Relaxed structures from a DFT study of the Σ3 (11-1)/(-1-15)[1-10] asymmetric tilt grain boundary in CsCl-type RhAl

They can include metastable forms and reference structures, such as a clean host or a free molecule. Learned potentials proposed many of the starting structures, and made any amorphous part.

One form of the boundary (96 Al and 96 Rh atoms), relaxed in r2SCAN:
192
Lattice="8.4246 0 0.0003 -2.1061 10.9439 0 -4.1192 1.2919 28.1451" pbc="T T T"
Rh 1.052 1.822 0.008
Rh 5.266 1.82 0.012
Rh -1.053 5.472 0
Rh 3.159 5.472 0
Al 1.053 6.688 0.845
Al 5.265 6.69 0.839
Al 3.157 3.04 0.89
Al 7.373 3.035 0.887
Al -1.055 10.338 0.855
Al 3.163 10.336 0.865
Rh 3.155 0.606 1.701
Rh 7.377 0.614 1.725
Rh 1.045 4.254 1.705
Rh 5.272 4.252 1.709
Rh -1.047 7.906 1.693
Rh 3.152 7.902 1.692
Al 1.053 1.836 2.624
Al 5.265 1.83 2.585
Al -1.055 5.463 2.581
Al 3.157 5.464 2.584
Al 1.055 9.118 2.565
Al 5.268 9.12 2.566
Rh 3.15 3.062 3.416
Rh 1.048 6.665 3.388
Rh 5.265 6.674 3.365
Rh 3.168 10.332 3.409
Rh -1.054 10.351 3.426
Rh -1.044 3.051 3.456
Al 3.149 0.593 4.28
Al 1.061 4.264 4.327
Al 5.242 4.252 4.311
Al -1.051 7.896 4.3
Al 3.169 7.89 4.302
Al 7.39 0.61 4.395
Rh 1.062 9.091 5.043
Rh 5.278 9.087 5.049
Rh 5.234 1.824 5.068
Rh -1.035 5.474 5.144
Rh 1.081 1.936 5.195
Rh 3.119 5.498 5.155
Al 5.272 6.646 5.939
Al 1.055 6.673 5.964
Al -1.025 10.466 6.04
Al 3.187 10.463 6.034
Al -1.172 2.758 6.184
Al 3.277 1.933 6.617
Rh 5.235 4.183 6.759
Rh -1.02 8.039 6.877
Rh 3.175 8.061 6.88
Al 1.202 3.753 7.122
Rh 5.312 10.147 7.539
Rh 1.093 10.196 7.526
Al -1.118 5.616 7.7
Al 3.272 5.664 7.722
Rh 1.112 1.273 8.017
Rh 5.338 1.292 8.005
Al 1.088 7.807 8.377
Al 5.3 7.793 8.378
Rh -0.995 3.305 8.62
Rh 3.233 3.335 8.663
Al -1.009 9.778 8.877
Al 3.201 9.808 8.871
Rh 1.097 5.336 9.162
Rh 5.302 5.327 9.293
Al -0.998 0.882 9.405
Al 3.219 0.893 9.417
Rh -1.005 7.336 9.771
Rh 3.192 7.348 9.776
Al 1.1 2.894 10.003
Al 5.335 2.885 9.996
Rh -3.116 9.39 10.377
Rh 1.098 9.396 10.375
Al -0.997 4.901 10.614
Al 3.189 4.919 10.641
Rh -1.005 11.407 10.908
Rh 3.209 11.409 10.912
Al 1.095 6.937 11.186
Al 5.31 6.941 11.203
Rh -1 2.473 11.501
Rh 3.205 2.476 11.501
Al -1.007 8.963 11.761
Al 3.204 8.968 11.764
Rh 1.098 4.499 12.078
Rh 5.314 4.497 12.098
Al -3.111 11 12.345
Al 1.101 11.003 12.346
Rh -1.001 6.528 12.64
Rh 3.199 6.533 12.645
Al 1.103 2.069 12.916
Al 5.313 2.073 12.915
Rh -3.113 8.556 13.207
Rh 1.099 8.557 13.212
Al -1.008 4.085 13.498
Al 3.209 4.088 13.501
Rh -1.005 10.579 13.775
Rh 3.204 10.583 13.776
Al -3.112 6.118 14.073
Al 1.1 6.118 14.073
Rh -1.004 1.653 14.369
Rh 3.205 1.657 14.37
Al -1.008 8.148 14.644
Al 3.208 8.151 14.648
Rh 1.101 3.679 14.933
Rh 5.313 3.68 14.938
Al -3.113 10.163 15.23
Al 1.098 10.167 15.229
Rh -0.998 5.703 15.5
Rh 3.201 5.708 15.505
Al 1.1 1.233 15.799
Al 5.311 1.236 15.8
Rh -3.113 7.739 16.047
Rh 1.102 7.737 16.067
Al -1.004 3.268 16.381
Al 3.207 3.273 16.384
Rh -1.005 9.76 16.644
Rh 3.2 9.763 16.644
Al -3.11 5.295 16.942
Al 1.105 5.299 16.959
Rh -1.009 0.827 17.233
Rh 3.205 0.829 17.237
Al -0.989 7.317 17.504
Al 3.197 7.335 17.532
Rh 1.102 2.84 17.77
Rh 5.316 2.846 17.768
Al 1.1 9.342 18.142
Al -3.135 9.351 18.149
Rh -0.992 4.888 18.37
Rh 3.206 4.9 18.374
Al -1.018 11.343 18.728
Al 3.199 11.354 18.74
Rh -3.102 6.909 18.852
Rh 1.103 6.9 18.983
Al -1.001 2.428 19.275
Al 3.209 2.458 19.268
Rh -1.033 8.901 19.482
Rh 3.195 8.931 19.525
Al -3.099 4.443 19.767
Al 1.112 4.429 19.769
Rh -3.137 10.944 20.14
Rh 1.089 10.963 20.128
Al -1.072 6.572 20.423
Al 3.318 6.62 20.445
Rh 1.108 2.04 20.619
Rh -3.112 2.089 20.606
Al 0.998 8.483 21.024
Rh -0.974 4.175 21.265
Rh 3.22 4.197 21.268
Rh -3.035 8.053 21.387
Al -1.076 10.303 21.528
Al 3.372 9.478 21.961
Al -0.986 1.773 22.111
Al 3.225 1.77 22.106
Al -3.071 5.59 22.206
Al 1.145 5.563 22.181
Rh -0.919 6.738 22.991
Rh 3.235 6.762 23.001
Rh 1.12 10.3 22.951
Rh -3.078 3.149 23.096
Rh 1.139 3.145 23.102
Rh -3.034 10.412 23.077
Al -5.19 11.626 23.75
Al -0.968 4.346 23.843
Al 3.252 4.34 23.845
Al -3.042 7.984 23.834
Al 1.139 7.972 23.819
Al -0.949 11.643 23.865
Rh -0.968 1.904 24.736
Rh 3.254 1.885 24.72
Rh -0.95 9.174 24.729
Rh 3.245 9.185 24.689
Rh -3.065 5.562 24.78
Rh 1.153 5.571 24.758
Al 1.148 10.4 25.521
Al -3.068 3.116 25.58
Al 1.146 3.118 25.581
Al -0.957 6.772 25.561
Al 3.255 6.773 25.564
Al -3.065 10.406 25.56
Rh -3.072 7.984 26.436
Rh 1.155 7.982 26.44
Rh -5.177 11.622 26.42
Rh -0.954 11.63 26.444
Rh -0.952 4.334 26.453
Rh 3.247 4.33 26.452
Al -0.962 1.9 27.281
Al 3.256 1.898 27.29
Al -3.065 5.546 27.306
Al 1.148 5.548 27.301
Al -5.173 9.201 27.259
Al -0.957 9.196 27.255
Rh -3.065 10.416 28.133
Rh 1.148 10.414 28.138

One form of the boundary (90 Al and 90 Rh atoms), relaxed in r2SCAN:
180
Lattice="8.4246 0 0.0006 -2.1061 10.9439 0.0014 -2.2232 2.454 26.434" pbc="T T T"
Al -1.053 5.472 0
Al 3.159 5.472 0
Al 1.05 9.118 0.004
Al 5.269 9.114 0.009
Rh 5.269 6.685 0.847
Rh 3.166 10.33 0.84
Rh 3.153 3.043 0.865
Rh 7.377 3.04 0.857
Rh 1.052 6.69 0.85
Rh -1.061 10.335 0.853
Al 3.156 0.611 1.719
Al 7.372 0.599 1.721
Al 5.27 4.255 1.717
Al -1.056 7.899 1.736
Al 3.166 7.903 1.699
Al 1.05 4.263 1.758
Rh 5.266 1.805 2.533
Rh 1.054 9.137 2.539
Rh 1.049 1.82 2.561
Rh -1.058 5.475 2.567
Rh 3.168 5.479 2.552
Rh 5.268 9.109 2.569
Al 1.061 6.689 3.437
Al -1.057 10.32 3.443
Al 3.16 10.328 3.417
Al 7.379 3.048 3.468
Al 3.14 3.055 3.466
Al 5.284 6.673 3.541
Rh 5.261 4.218 4.204
Rh 3.193 7.91 4.215
Rh 3.156 0.618 4.276
Rh 7.366 0.6 4.273
Rh 1.039 4.279 4.301
Rh -1.028 7.897 4.262
Al 1.038 1.796 5.13
Al 5.261 1.802 5.102
Al 3.178 5.504 5.143
Al -1.082 5.56 5.234
Al 5.324 8.994 5.246
Al 1.034 9.098 5.177
Rh -1.067 10.277 5.93
Rh 3.16 10.302 5.892
Rh 3.179 3.127 6.029
Rh 7.328 3.126 6.028
Rh 1.163 6.741 5.968
Rh 5.177 5.265 6.734
Al 3.235 7.855 6.757
Al 3.125 0.725 6.875
Al 7.35 0.732 6.868
Rh -1.238 7.366 7.149
Al 5.229 2.918 7.55
Al 1.015 2.995 7.483
Rh 1.077 9.294 7.73
Rh 5.122 9.339 7.788
Al 3.018 4.956 7.947
Al -1.048 4.94 7.967
Rh -1.106 11.408 8.406
Rh 3.112 11.399 8.408
Al 0.95 6.893 8.514
Al 5.197 6.923 8.593
Rh 3.099 2.473 8.915
Rh 7.331 2.484 8.918
Al -1.107 8.959 9.077
Al 3.096 8.963 9.225
Rh 1.005 4.509 9.495
Rh 5.197 4.516 9.532
Al 0.997 10.954 9.739
Al 5.217 10.973 9.765
Rh -1.108 6.517 10.057
Rh 3.09 6.508 10.058
Al 1.003 2.064 10.342
Al 5.21 2.067 10.334
Rh 0.99 8.524 10.612
Rh 5.211 8.526 10.64
Al -1.111 4.088 10.902
Al 3.101 4.08 10.911
Rh -1.109 10.555 11.221
Rh 3.104 10.574 11.236
Al 0.995 6.105 11.488
Al 5.202 6.108 11.496
Rh 3.103 1.642 11.786
Rh 7.315 1.648 11.789
Al -1.107 8.126 12.046
Al 3.098 8.124 12.051
Rh 0.996 3.666 12.37
Rh 5.207 3.669 12.363
Al 0.995 10.142 12.628
Al 5.21 10.143 12.637
Rh -1.11 5.69 12.929
Rh 3.1 5.685 12.95
Al 5.206 1.236 13.225
Al -1.109 12.166 13.209
Rh 0.997 7.717 13.484
Rh 5.207 7.711 13.504
Al -1.113 3.258 13.797
Al 3.102 3.26 13.805
Rh -1.11 9.732 14.071
Rh 3.101 9.735 14.063
Al 0.999 5.278 14.383
Al 5.205 5.275 14.388
Rh -3.218 11.753 14.645
Rh 0.994 11.759 14.648
Al -1.105 7.293 14.938
Al 3.103 7.297 14.946
Rh 0.994 2.828 15.198
Rh 5.206 2.846 15.213
Al 0.996 9.322 15.522
Al 5.208 9.314 15.532
Rh -1.114 4.876 15.794
Rh 3.107 4.877 15.821
Al -1.112 11.334 16.099
Al 3.094 11.337 16.092
Rh 1.007 6.894 16.376
Rh 5.205 6.885 16.377
Al -1.12 2.429 16.669
Al 3.1 2.448 16.694
Rh -1.1 8.885 16.902
Rh 3.092 8.893 16.939
Al 1.002 4.438 17.208
Al 5.204 4.442 17.356
Rh -3.234 10.918 17.516
Rh 0.998 10.929 17.519
Al -1.1 6.479 17.841
Al 3.147 6.509 17.92
Rh 0.986 2.003 18.026
Rh 5.203 1.994 18.028
Al 1.079 8.445 18.487
Al 5.146 8.462 18.467
Rh -1.025 4.063 18.646
Rh 3.02 4.107 18.704
Al -1.132 10.483 18.884
Al 3.082 10.407 18.951
Rh 5.336 6.036 19.285
Al -3.253 12.669 19.566
Al 0.972 12.677 19.558
Al 0.862 5.547 19.677
Rh -1.08 8.137 19.7
Rh -3.231 10.276 20.406
Rh 0.918 10.274 20.404
Rh 0.937 3.099 20.542
Rh 5.165 3.125 20.504
Rh 2.934 6.66 20.466
Al -1.227 4.408 21.188
Al 5.179 7.842 21.2
Al 3.063 4.304 21.257
Al 0.919 7.897 21.291
Al -1.164 11.599 21.332
Al 3.059 11.606 21.304
Rh 3.058 9.122 22.133
Rh 0.904 5.491 22.219
Rh 5.125 5.505 22.172
Rh -1.164 9.183 22.23
Rh -3.269 12.802 22.161
Rh 0.941 12.784 22.158
Al -1.186 6.729 22.893
Al 0.937 3.074 23.017
Al 5.154 3.082 22.991
Al 3.036 6.713 22.997
Al 0.957 10.346 22.968
Al -3.282 10.353 22.966
Rh -1.171 4.292 23.865
Rh 3.043 4.264 23.895
Rh 0.929 7.923 23.882
Rh 5.155 7.927 23.867
Rh -1.169 11.597 23.901
Rh 3.048 11.581 23.873
Al 0.931 5.499 24.735
Al 5.153 5.502 24.698
Al -1.173 9.146 24.716
Al 3.047 9.138 24.676
Al -3.275 12.803 24.713
Al 0.941 12.791 24.715
Rh 0.932 3.071 25.594
Rh 5.158 3.066 25.581
Rh -1.172 6.716 25.586
Rh 3.045 6.712 25.584
Rh -3.28 10.362 25.577
Rh 0.944 10.358 25.569
Al -1.172 4.287 26.425
Al 3.047 4.283 26.43

One form of the boundary (92 Al and 92 Rh atoms), relaxed in r2SCAN:
184
Lattice="8.4246 0 0.0007 -2.1061 10.9439 0.0011 2.104 0.8589 26.9907" pbc="T T T"
Rh -1.053 5.472 0
Rh 3.159 5.472 0
Rh 1.053 9.124 0.014
Rh 5.268 9.123 0.016
Al 3.16 3.035 0.838
Al 7.371 3.035 0.882
Al 1.048 6.691 0.861
Al 5.271 6.691 0.86
Al -1.055 10.336 0.885
Al 3.161 10.341 0.892
Rh 3.158 0.607 1.681
Rh 7.373 0.608 1.702
Rh 1.053 4.257 1.699
Rh 5.266 4.259 1.698
Rh -1.055 7.9 1.703
Rh 3.161 7.905 1.704
Al 1.048 1.817 2.569
Al 5.271 1.824 2.567
Al 3.159 5.465 2.56
Al 7.372 5.452 2.589
Al 1.049 9.137 2.613
Al 5.27 9.141 2.62
Rh 3.159 3.034 3.345
Rh 7.372 3.01 3.431
Rh 1.054 6.694 3.413
Rh 5.264 6.691 3.412
Rh -1.057 10.348 3.427
Rh 3.163 10.358 3.424
Al 3.158 0.603 4.28
Al 1.025 4.228 4.329
Al 5.293 4.227 4.329
Al -1.054 7.865 4.271
Al 3.16 7.916 4.252
Al 7.374 0.66 4.372
Rh 3.16 5.475 5.028
Rh 1.165 1.851 5.095
Rh 5.154 1.851 5.093
Rh 7.371 5.417 5.079
Rh 1.054 9.2 5.171
Rh 5.264 9.205 5.17
Al 3.16 3.08 5.918
Al 1.051 6.813 6.014
Al 5.267 6.816 6.013
Rh 7.372 2.566 6.387
Al -1.054 9.109 6.619
Al 3.16 9.096 6.629
Rh 1.145 4.463 6.898
Rh 5.175 4.462 6.897
Al 1.057 11.046 7.032
Al 5.261 11.053 7.066
Rh 3.161 6.555 7.545
Rh 7.369 6.571 7.54
Al 1.055 2.03 7.684
Al 5.264 2.031 7.684
Rh 1.055 8.579 8.037
Rh 5.263 8.594 8.036
Al 7.372 4.142 8.254
Al 3.16 4.132 8.387
Rh -1.041 10.602 8.623
Rh 3.147 10.606 8.626
Al 1.051 6.119 8.88
Al 5.267 6.121 8.879
Rh 3.159 1.651 9.165
Rh 7.372 1.66 9.184
Al 3.16 8.166 9.461
Al 7.371 8.168 9.465
Rh 1.049 3.675 9.764
Rh 5.27 3.675 9.763
Al 1.053 10.178 10.036
Al 5.265 10.183 10.023
Rh 3.159 5.727 10.386
Rh 7.372 5.714 10.362
Al 1.058 1.254 10.611
Al 5.261 1.254 10.611
Rh 1.052 7.744 10.913
Rh 5.266 7.747 10.91
Al 3.159 3.269 11.179
Al 7.372 3.276 11.173
Rh 3.158 9.759 11.509
Rh 7.373 9.76 11.509
Al 1.051 5.297 11.764
Al 5.267 5.299 11.763
Rh 7.372 0.843 12.046
Rh 3.159 0.835 12.076
Al 7.371 7.33 12.346
Al 3.16 7.336 12.356
Rh 1.053 2.867 12.623
Rh 5.265 2.867 12.622
Al 1.053 9.352 12.93
Al 5.266 9.354 12.922
Rh 3.158 4.887 13.22
Rh 7.372 4.888 13.215
Al 1.053 0.431 13.495
Al 5.265 0.431 13.495
Rh 1.052 6.918 13.775
Rh 5.266 6.919 13.771
Al 3.159 2.452 14.068
Al 7.372 2.454 14.06
Rh 3.159 8.939 14.369
Rh 7.371 8.938 14.367
Al 1.054 4.476 14.644
Al 5.265 4.47 14.634
Rh 1.053 10.963 14.944
Rh 5.265 10.971 14.915
Al 3.158 6.507 15.227
Al 7.373 6.509 15.226
Rh 1.052 2.046 15.481
Rh 5.267 2.047 15.481
Al 1.053 8.53 15.818
Al 5.266 8.537 15.811
Rh 3.158 4.059 16.081
Rh 7.373 4.062 16.077
Al 3.164 10.552 16.379
Al 7.367 10.552 16.38
Rh 1.053 6.092 16.629
Rh 5.266 6.079 16.604
Al 3.159 1.623 16.967
Al 7.372 1.628 16.955
Rh 3.155 8.131 17.227
Rh 7.376 8.131 17.227
Al 1.054 3.638 17.526
Al 5.265 3.64 17.529
Rh 1.053 10.146 17.807
Rh 5.266 10.155 17.825
Al 3.158 5.685 18.111
Al 7.373 5.687 18.111
Rh 5.278 1.2 18.364
Rh 9.466 1.203 18.367
Al 5.265 7.674 18.603
Al 1.053 7.664 18.737
Rh 3.161 3.212 18.955
Rh 7.37 3.226 18.953
Al 3.161 9.775 19.307
Al 7.37 9.776 19.306
Rh 5.263 5.251 19.446
Rh 1.056 5.235 19.451
Al 3.164 0.753 19.925
Al 7.368 0.76 19.958
Rh 3.25 7.344 20.093
Rh 7.28 7.343 20.092
Al 5.265 2.71 20.361
Al 9.479 2.697 20.372
Rh 1.053 9.24 20.604
Al 3.158 4.99 20.977
Al 7.374 4.993 20.976
Al 5.265 8.726 21.073
Rh 3.161 2.601 21.82
Rh 7.371 2.606 21.819
Rh 1.053 6.389 21.911
Rh 3.271 9.955 21.897
Rh 7.26 9.954 21.896
Rh 5.265 6.331 21.962
Al 1.051 11.146 22.619
Al 5.265 3.89 22.739
Al 9.479 3.941 22.719
Al 3.131 7.579 22.662
Al 7.4 7.578 22.661
Al 5.267 11.203 22.711
Rh 5.261 1.448 23.566
Rh 9.482 1.458 23.563
Rh 3.16 5.115 23.578
Rh 7.371 5.112 23.578
Rh 1.053 8.796 23.559
Rh 5.266 8.772 23.645
Al 3.155 2.665 24.37
Al 7.376 2.669 24.378
Al 5.266 6.341 24.43
Al 1.053 6.354 24.401
Al 3.154 9.982 24.424
Al 7.377 9.989 24.421
Rh 5.264 3.901 25.287
Rh 9.48 3.906 25.288
Rh 3.159 7.547 25.292
Rh 7.372 7.549 25.292
Rh 1.052 11.198 25.289
Rh 5.267 11.199 25.309
Al 5.264 1.465 26.098
Al 9.479 1.47 26.105
Al 3.154 5.115 26.131
Al 7.377 5.115 26.13
Al 1.054 8.771 26.109
Al 5.265 8.771 26.152
Rh 3.157 2.683 26.975
Rh 7.372 2.682 26.976

One form of the boundary (46 Al and 46 Rh atoms), relaxed in r2SCAN:
92
Lattice="4.2123 0 0 -2.1061 10.9439 0.0003 0 -1.8432 26.7583" pbc="T T T"
Al 2.106 0 0
Al 0 3.65 0.013
Rh 2.106 4.875 0.841
Rh 0 1.222 0.853
Rh 0 8.493 0.858
Al 2.106 2.435 1.722
Al 2.106 9.731 1.71
Al 0 6.077 1.776
Rh 2.106 -0.004 2.537
Rh 0 3.656 2.581
Rh 2.106 7.297 2.577
Al 2.106 4.851 3.382
Al 0 8.515 3.444
Al 0 1.242 3.47
Rh 2.106 2.428 4.24
Rh 2.106 9.79 4.256
Rh 0 6.035 4.395
Al 2.106 -0.004 5.117
Al 2.106 7.533 5.109
Al 0 3.567 5.267
Al 2.106 5.266 6.049
Rh 0 8.517 5.958
Rh 0 1.161 6.113
Rh 2.106 3.063 6.928
Al 2.106 9.688 6.987
Rh 0 5.141 7.348
Al 2.106 0.689 7.695
Rh 2.106 7.233 7.755
Al 0 2.733 8.225
Rh 0 9.252 8.575
Al 2.106 4.783 8.791
Rh 0 0.313 9.083
Al 0 6.824 9.233
Rh 2.106 2.328 9.717
Al 2.106 8.796 9.897
Rh 0 4.377 10.225
Al 2.106 -0.11 10.521
Rh 2.106 6.39 10.772
Al 0 1.927 11.095
Rh 0 8.397 11.38
Al 2.106 3.959 11.663
Rh 0 -0.513 11.948
Al 0 5.983 12.209
Rh 2.106 1.513 12.537
Al 2.106 7.996 12.792
Rh 0 3.543 13.093
Al 2.106 -0.921 13.379
Rh 2.106 5.559 13.665
Al 0 1.105 13.966
Rh 0 7.589 14.222
Al 2.106 3.119 14.55
Rh 2.106 9.615 14.81
Al 0 5.143 15.095
Rh 2.106 0.704 15.378
Al 2.106 7.174 15.663
Rh 0 2.712 15.986
Al 0 9.212 16.237
Rh 2.106 4.724 16.534
Al 0 0.306 16.862
Rh 0 6.773 17.041
Al 2.106 2.277 17.525
Rh 2.106 8.788 17.676
Al 0 4.318 17.967
Rh 2.106 -0.151 18.183
Al 2.106 6.368 18.533
Rh 0 1.869 19.003
Al 0 8.412 19.063
Rh 2.106 3.961 19.41
Al 0 -0.587 19.772
Rh 0 6.038 19.83
Rh 2.106 7.94 20.646
Al 0 3.836 20.709
Rh 2.106 0.585 20.8
Al 2.106 5.534 21.491
Al 0 1.569 21.649
Al 0 9.106 21.641
Rh 2.106 3.067 22.363
Rh 0 -0.689 22.502
Rh 0 6.674 22.518
Al 2.106 0.586 23.314
Al 2.106 7.859 23.288
Al 0 4.25 23.376
Rh 0 1.804 24.181
Rh 2.106 5.445 24.177
Rh 0 9.106 24.221
Al 0 -0.629 25.049
Al 2.106 3.025 24.982
Al 0 6.666 25.036
Rh 2.106 0.608 25.9
Rh 0 4.226 25.917
Rh 2.106 7.879 25.905
Al 2.106 5.451 26.746

One form of the boundary (51 Al and 51 Rh atoms), relaxed in r2SCAN:
102
Lattice="4.2123 0 0 -2.1061 10.9439 0.0021 2.1061 0.3931 29.8046" pbc="T T T"
Al 0 0 0
Al 0 7.296 0.016
Rh 2.106 1.216 0.826
Rh 0 4.87 0.843
Rh 2.106 8.506 0.886
Al 0 2.427 1.675
Al 2.106 6.079 1.736
Al 0 9.729 1.755
Rh 2.106 3.648 2.522
Rh 0 7.297 2.578
Rh 2.106 10.937 2.564
Al 2.106 1.214 3.395
Al 0 4.848 3.425
Al 2.106 8.52 3.54
Rh 0 2.44 4.182
Rh 2.106 6.04 4.287
Rh 0 9.761 4.295
Al 0 7.298 5.117
Al 2.106 3.645 5.15
Al 2.106 10.816 5.434
Rh 2.106 1.3 5.85
Rh 0 4.837 5.956
Rh 2.106 8.246 6.166
Al 4.212 2.418 6.724
Al 2.106 5.842 7.049
Rh 0 9.934 7.057
Al 0 7.645 7.783
Rh 2.106 3.377 7.878
Al 2.106 9.787 8.324
Al 2.106 0.887 8.648
Rh 0 5.317 8.685
Rh 2.106 7.338 9.184
Al 4.212 2.863 9.404
Rh 0 9.336 9.819
Al 2.106 4.88 9.991
Rh 4.212 0.44 10.292
Al 0 6.913 10.61
Rh 2.106 2.441 10.822
Al 2.106 8.951 11.185
Rh 0 4.461 11.485
Al 0 10.969 11.717
Rh 2.106 6.495 12.046
Al 4.212 2.03 12.281
Rh 0 8.52 12.639
Al 2.106 4.05 12.869
Rh 2.106 10.545 13.204
Al 0 6.083 13.47
Rh 2.106 1.627 13.729
Al 2.106 8.109 14.054
Rh 4.212 3.643 14.321
Al 0 10.132 14.623
Rh 2.106 5.671 14.902
Al 4.212 1.211 15.182
Rh 0 7.7 15.484
Al 2.106 3.234 15.751
Rh 2.106 9.716 16.076
Al 4.212 5.259 16.334
Rh 2.106 0.798 16.6
Al 2.106 7.293 16.935
Rh 4.212 2.823 17.166
Al 0 9.312 17.523
Rh 2.106 4.848 17.758
Al 4.212 0.374 18.087
Rh 4.212 6.882 18.32
Al 2.106 2.392 18.62
Rh 2.106 8.902 18.982
Al 4.212 4.43 19.194
Rh 0 10.903 19.512
Al 2.106 6.463 19.813
Rh 4.212 2.006 19.986
Al 0 8.48 20.4
Rh 2.106 4.005 20.62
Rh 4.212 6.026 21.12
Al 2.106 10.455 21.157
Al 2.106 1.556 21.481
Rh 2.106 7.966 21.926
Al 4.212 3.698 22.022
Rh 4.212 1.409 22.748
Al 2.106 5.501 22.756
Al 0 8.925 23.08
Rh 2.106 3.097 23.639
Rh 4.212 6.506 23.848
Rh 2.106 10.043 23.954
Al 2.106 0.527 24.371
Al 4.212 4.044 24.687
Al 2.106 7.698 24.654
Rh 4.212 1.582 25.509
Rh 2.106 5.303 25.518
Rh 4.212 8.903 25.623
Al 2.106 2.823 26.265
Al 4.212 6.495 26.379
Al 2.106 10.128 26.41
Rh 2.106 0.406 27.24
Rh 4.212 4.046 27.227
Rh 2.106 7.694 27.282
Al 4.212 1.614 28.05
Al 2.106 5.264 28.068
Al 4.212 8.916 28.13
Rh 2.106 2.837 28.918
Rh 4.212 6.473 28.961
Rh 2.106 10.127 28.978
Al 4.212 4.047 29.789

One form of the boundary (48 Al and 48 Rh atoms), relaxed in r2SCAN:
96
Lattice="4.2123 0 0 -2.1061 10.9439 0.0002 -2.1061 -3.6775 28.4582" pbc="T T T"
Rh 0 0 0
Rh 2.106 3.638 0.008
Al 2.106 8.518 0.844
Al 2.106 1.213 0.872
Al 0 4.86 0.872
Rh 0 2.427 1.719
Rh 2.106 6.076 1.68
Rh 0 9.734 1.71
Al 0 0.004 2.609
Al 2.106 3.652 2.583
Al 0 7.29 2.565
Rh 2.106 1.23 3.428
Rh 0 4.873 3.403
Rh 2.106 8.489 3.382
Al 2.106 6.072 4.281
Al 0 9.743 4.302
Al 0 2.435 4.381
Rh 0 0.026 5.101
Rh 2.106 3.674 5.082
Rh 0 7.296 5.104
Al -2.106 8.483 5.957
Al 2.106 1.375 6.071
Al 0 4.609 6.203
Rh 2.106 6.014 6.738
Rh 0 9.893 6.812
Al 0 7.527 7.649
Rh 2.106 3.255 7.887
Al -2.106 9.877 8.222
Rh 0 5.29 8.604
Al 2.106 0.841 8.686
Al 0 2.777 9.141
Rh -2.106 7.328 9.157
Rh 0 9.344 9.655
Al 2.106 4.857 9.866
Rh 0 0.427 10.229
Al 0 6.901 10.521
Rh 2.106 2.434 10.751
Al -2.106 8.94 11.068
Rh 0 4.443 11.378
Al 2.106 0.008 11.626
Rh -2.106 6.484 11.977
Al 0 2.038 12.191
Rh 0 8.517 12.514
Al 2.106 4.042 12.769
Rh 0 -0.408 13.104
Al 0 6.054 13.366
Rh 2.106 1.619 13.634
Al -2.106 8.092 13.944
Rh 0 3.633 14.229
Al 2.106 -0.825 14.514
Rh -2.106 5.648 14.824
Al 0 1.213 15.092
Rh 0 7.675 15.355
Al -2.106 3.225 15.689
Rh 0 -1.25 15.945
Al 0 5.228 16.268
Rh 2.106 0.783 16.481
Al -2.106 7.259 16.832
Rh 0 2.824 17.081
Al 2.106 -1.673 17.39
Rh -2.106 4.833 17.707
Al 0 0.366 17.938
Rh 0 6.84 18.229
Al -2.106 2.41 18.592
Rh 0 -2.077 18.803
Rh 2.106 -0.061 19.301
Al 0 4.49 19.317
Al -2.106 6.426 19.772
Rh 0 1.977 19.854
Al 2.106 -2.61 20.237
Rh -2.106 4.012 20.571
Al 0 -0.26 20.81
Rh 0 -2.626 21.647
Rh -2.106 1.253 21.72
Al 0 2.658 22.255
Al -2.106 5.892 22.387
Al 2.106 -1.216 22.501
Rh 0 -0.029 23.354
Rh -2.106 3.593 23.376
Rh 0 7.241 23.357
Al 0 4.831 24.077
Al 0 -2.476 24.157
Al -2.106 1.194 24.177
Rh -2.106 6.037 25.031
Rh -2.106 -1.222 25.076
Rh 0 2.394 25.056
Al 0 7.263 25.849
Al 0 -0.023 25.894
Al -2.106 3.615 25.876
Rh 0 -2.467 26.748
Rh 0 4.84 26.739
Rh -2.106 1.19 26.778
Al -2.106 -1.251 27.615
Al 0 2.407 27.586
Al -2.106 6.054 27.587
Rh -2.106 3.629 28.45
